Relaxed structures: P63/mmc V2GaC(0001) on Fddd TiGe2(010)

3 cells of V2GaC(0001) on 1 of TiGe2(010), with [01-10] along [100]; the film is strained by +0.0% and −0.6% in the plane and +0.2% along its normal. The learned potential PET-MAD placed the film on the substrate, for up to three pairs of terminations. DFT then relaxed up to 6 Å on each side of the interface, with the rest of the substrate held and the rest of the film rigid, and the same atoms of each slab alone.

The interface (6 C, 6 Ga, 12 Ge, 6 Ti and 12 V atoms), relaxed in r2SCAN+rVV10:
42
Lattice="5.0156 0 0 2.5078 4.3698 0 0 0 38.4" pbc="T T F"
Ge 3.773 2.191 7.101
Ti 0.006 0.001 7.816
Ge 1.263 2.184 8.312
Ge 5.019 4.365 8.923
Ti 3.761 2.184 9.87
Ge 0.002 0 10.543
Ge 6.267 2.185 11.184
Ti 2.507 0.002 11.908
Ge 3.762 2.185 12.642
Ge 0 0 13.371
Ti 6.259 2.194 14.081
Ge 2.518 0.022 14.807
Ge 3.83 2.205 15.579
Ti 7.467 4.334 16.2
Ge 1.389 2.038 16.7
Ti 3.659 2.045 18.354
Ge 1.11 0.443 18.591
Ge 6.103 3.686 18.559
V 2.796 0.634 20.605
V 5.309 2.081 20.559
V 2.791 3.508 20.63
C 4.472 0.618 21.706
C 1.949 2.067 21.716
C 4.474 3.532 21.709
V 1.12 0.62 22.819
V 3.636 2.07 22.807
V 6.133 3.528 22.824
Ga 2.801 0.621 24.905
Ga 5.301 2.073 24.908
Ga 2.804 3.523 24.905
V 1.123 0.617 26.993
V 3.631 2.074 26.993
V 6.139 3.531 26.993
C 4.466 0.617 28.099
C 1.958 2.074 28.099
C 4.466 3.53 28.099
V 2.795 0.617 29.203
V 5.303 2.073 29.203
V 2.795 3.53 29.203
Ga 1.132 0.62 31.294
Ga 3.639 2.077 31.294
Ga 6.147 3.533 31.294

The strained slab of P63/mmc V2GaC(0001) alone (6 C, 6 Ga and 12 V atoms), relaxed in r2SCAN+rVV10:
24
Lattice="5.0156 0 0 2.5078 4.3698 0 0 0 24" pbc="T T F"
V 2.785 0.605 6.683
V 5.293 2.061 6.683
V 2.785 3.518 6.683
C 4.458 0.606 7.711
C 1.95 2.063 7.711
C 4.458 3.52 7.711
V 1.115 0.607 8.842
V 3.623 2.064 8.842
V 6.13 3.52 8.842
Ga 2.789 0.608 10.945
Ga 5.297 2.064 10.945
Ga 2.789 3.521 10.945
V 1.112 0.611 13.024
V 3.62 2.067 13.024
V 6.128 3.524 13.024
C 4.455 0.611 14.131
C 1.947 2.067 14.131
C 4.455 3.524 14.131
V 2.784 0.61 15.235
V 5.292 2.067 15.235
V 2.784 3.523 15.235
Ga 1.121 0.613 17.325
Ga 3.629 2.07 17.325
Ga 6.136 3.527 17.325
